Relaxed surfaces of Zr2ThO6 (P-1)

Miller indices refer to the conventional cell with roughly a = 7.6 Å, b = 7.6 Å, c = 17.9 Å, alpha = 91.4°, beta = 92.2°, gamma = 63.2°. A slab's termination, or an adsorbate's site, needn't be the most stable one. Unless it was free, the lattice is the bulk crystal's, which may come from another functional.

A (001) slab (48 O, 8 Th and 16 Zr atoms), relaxed in r2SCAN:
72
Lattice="7.518 0 0 3.3985 6.8733 0 0 0 31.947" pbc="T T F"
O 4.179 2.938 7.907
O 5.91 6.181 7.876
O 9.655 6.229 7.901
O 7.968 2.895 7.953
Th 4.34 0.483 8.693
Th 6.015 4.009 8.679
Th 0.535 0.56 8.786
Th 2.278 3.987 8.753
O 2.472 1.499 9.465
O 6.098 1.694 9.503
O 7.861 5.178 9.76
O 4.009 5.317 9.772
O 2.499 3.515 10.965
O 5.851 3.885 10.971
O 8.018 1.16 11.127
O 4.366 0.661 11.2
Zr 2.529 1.594 11.635
Zr 6.168 1.938 11.679
Zr 3.982 4.772 11.864
Zr 7.558 5.243 11.907
O 9.618 5.598 12.327
O 5.668 6.191 12.256
O 4.217 2.85 12.716
O 7.476 3.392 12.802
O 6.415 1.127 13.553
O 2.031 1.643 13.674
O 7.618 5.987 13.911
O 4.035 5.185 14.039
Zr 9.674 6.162 14.383
Zr 5.705 6.566 14.473
Zr 7.685 2.501 14.665
Zr 3.71 2.933 14.763
O 9.341 3.913 15.079
O 5.77 3.104 15.203
O 0.428 0.537 15.501
O 3.539 1.12 15.648
O 6.017 5.665 16.299
O 9.128 6.249 16.446
O 3.786 3.682 16.744
O 7.733 2.873 16.868
Zr 5.846 3.853 17.184
Zr 9.389 4.285 17.282
Zr 3.851 0.22 17.474
Zr 7.399 0.624 17.564
O 5.521 1.601 17.908
O 1.938 0.798 18.036
O 7.524 5.143 18.273
O 3.14 5.659 18.394
O 2.079 3.394 19.145
O 5.339 3.936 19.231
O 7.455 1.187 19.62
O 3.887 0.595 19.691
Zr 1.997 1.543 20.04
Zr 5.574 2.013 20.083
Zr 3.387 4.848 20.268
Zr 7.026 5.192 20.312
O 5.19 6.125 20.747
O 9.055 5.625 20.82
O 3.704 2.901 20.975
O 7.056 3.27 20.982
O 5.546 1.469 22.175
O 1.694 1.608 22.187
O 3.458 5.092 22.444
O 7.084 5.287 22.482
Th 7.278 2.798 23.194
Th 9.021 6.225 23.161
Th 3.54 2.777 23.268
Th 5.216 6.303 23.254
O 7.419 0.556 24.046
O 5.376 3.848 24.04
O 9.106 3.891 23.994
O 3.646 0.604 24.071

A (111) slab (96 O, 16 Th and 32 Zr atoms), relaxed in r2SCAN:
144
Lattice="8.0133 0 0 -3.8361 19.2203 0 0 0 27.1067" pbc="T T F"
O 2.81 3.967 7.994
O 7.301 0.982 8.099
O 4.243 7.321 8.063
O 0.3 7.32 8.22
O 6.109 3.73 8.255
O 2.319 10.927 8.28
O -0.684 14.029 8.258
O -1.71 16.903 8.438
O 4.17 0.84 8.541
O -1.652 11.002 8.472
O 2.967 17.3 8.474
O 4.2 14.026 8.712
Th 2.336 6.092 8.751
Th 6.316 6.157 8.809
Zr 4.263 2.992 8.889
Th 4.287 9.575 8.936
Th 0.325 9.734 8.966
Zr 2.144 19.093 9.072
Zr -0.269 2.603 9.188
Zr -2.07 12.959 9.179
Zr 4.419 16.179 9.181
Zr -0.198 15.627 9.404
Zr -1.364 18.816 9.381
O 0.265 4.763 9.492
Zr 2.476 12.678 9.501
O 1.566 1.449 9.64
O 6.175 8.42 9.625
O 4.387 5.121 9.685
O 2.331 8.548 9.702
O 0.422 17.698 9.772
O 4.242 11.683 9.936
O 1.522 14.51 9.851
O 6.118 1.887 10.179
O 0.765 11.737 10.229
O -1.872 14.958 10.336
O -3.023 17.909 10.33
O 3.652 2.819 10.858
O 3.549 15.89 11.036
O 2.225 6.092 11.075
O 6.383 6.113 11.157
O 0.07 9.456 11.189
O -1.695 12.532 11.238
O 2.43 18.757 11.175
O 0.243 2.741 11.343
O 4.318 9.627 11.426
O -0.928 19.196 11.358
O 2.923 13.005 11.549
O 0.223 15.911 11.624
Zr 2.078 1.843 11.767
Th 4.256 4.898 11.935
Th 0.29 4.994 11.911
Th 6.248 8.35 12.025
Th 2.286 8.373 12.025
Zr 2.054 14.865 11.953
Zr 0.637 18.003 12
Zr 4.526 11.726 12.121
Zr 6.537 1.534 12.224
Zr 0.091 11.451 12.203
Zr 4.138 17.621 12.169
Zr -1.465 14.535 12.348
O 0.307 0.473 12.589
O 6.123 3.627 12.651
O 2.259 3.84 12.741
O 4.26 7.167 12.726
O 0.377 13.487 12.668
O 0.369 7.233 12.823
O 1.783 10.476 12.782
O -2.385 16.354 12.77
O 4.839 0.68 13.038
O -1.664 10.624 13.065
O 2.3 16.872 13.053
O 5.053 13.495 13.247
O -0.28 17.845 13.86
O 2.259 1.496 14.042
O 3.77 11.44 14.068
O 2.472 14.468 14.054
O 6.827 1.643 14.325
O 0.227 4.887 14.283
O -0.855 14.986 14.337
O 4.349 4.953 14.381
O 6.35 8.279 14.366
O 4.396 17.853 14.439
O 2.486 8.493 14.456
O 0.288 11.647 14.517
Zr -1.776 16.805 14.759
Zr 0.505 0.668 14.904
Zr 2.072 10.586 14.883
Zr 0.635 13.719 14.937
Zr 4.083 0.394 14.986
Th 6.323 3.747 15.081
Th 2.361 3.77 15.082
Zr 4.135 13.337 15.107
Th 0.306 7.126 15.195
Th 4.353 7.222 15.172
Zr 2.719 16.475 15.153
Zr -1.482 10.277 15.339
O 4.55 15.429 15.483
O 1.85 18.335 15.557
O 4.291 2.493 15.68
O -2.312 12.144 15.749
O 0.352 9.378 15.764
O 0.526 2.663 15.918
O 2.226 6.007 15.95
O 2.343 12.583 15.932
O -1.545 18.808 15.868
O 6.384 6.027 16.031
O 1.224 15.45 16.071
O 4.957 9.301 16.249
O -0.218 13.431 16.776
O -1.368 16.382 16.771
O 7.844 0.382 16.877
O 2.491 10.233 16.928
O 4.367 0.437 17.171
O 4.351 13.642 17.335
O 3.251 16.83 17.255
O 6.278 3.571 17.405
O 4.222 6.998 17.422
O 2.435 3.699 17.482
O -0.97 10.671 17.467
O 0.331 7.357 17.615
Zr 2.297 18.662 17.606
Zr -1.877 12.523 17.726
Zr -3.042 15.713 17.703
Zr 0.864 9.517 17.919
Zr 0.353 15.161 17.926
Zr -1.17 18.381 17.927
Zr 2.629 12.247 18.035
Th 0.271 2.386 18.141
Th 4.322 2.545 18.171
Zr 4.346 9.128 18.217
Th 2.293 5.963 18.298
Th 6.273 6.028 18.355
O 0.573 17.314 18.395
O 2.248 1.117 18.635
O 4.439 11.28 18.566
O 1.806 14.04 18.632
O -1.53 14.436 18.669
O 6.29 1.193 18.827
O -2.556 17.311 18.849
O 0.296 4.799 18.886
O 2.5 8.39 18.852
O 4.366 4.798 19.043
O 1.308 11.138 19.008
O 5.799 8.152 19.113
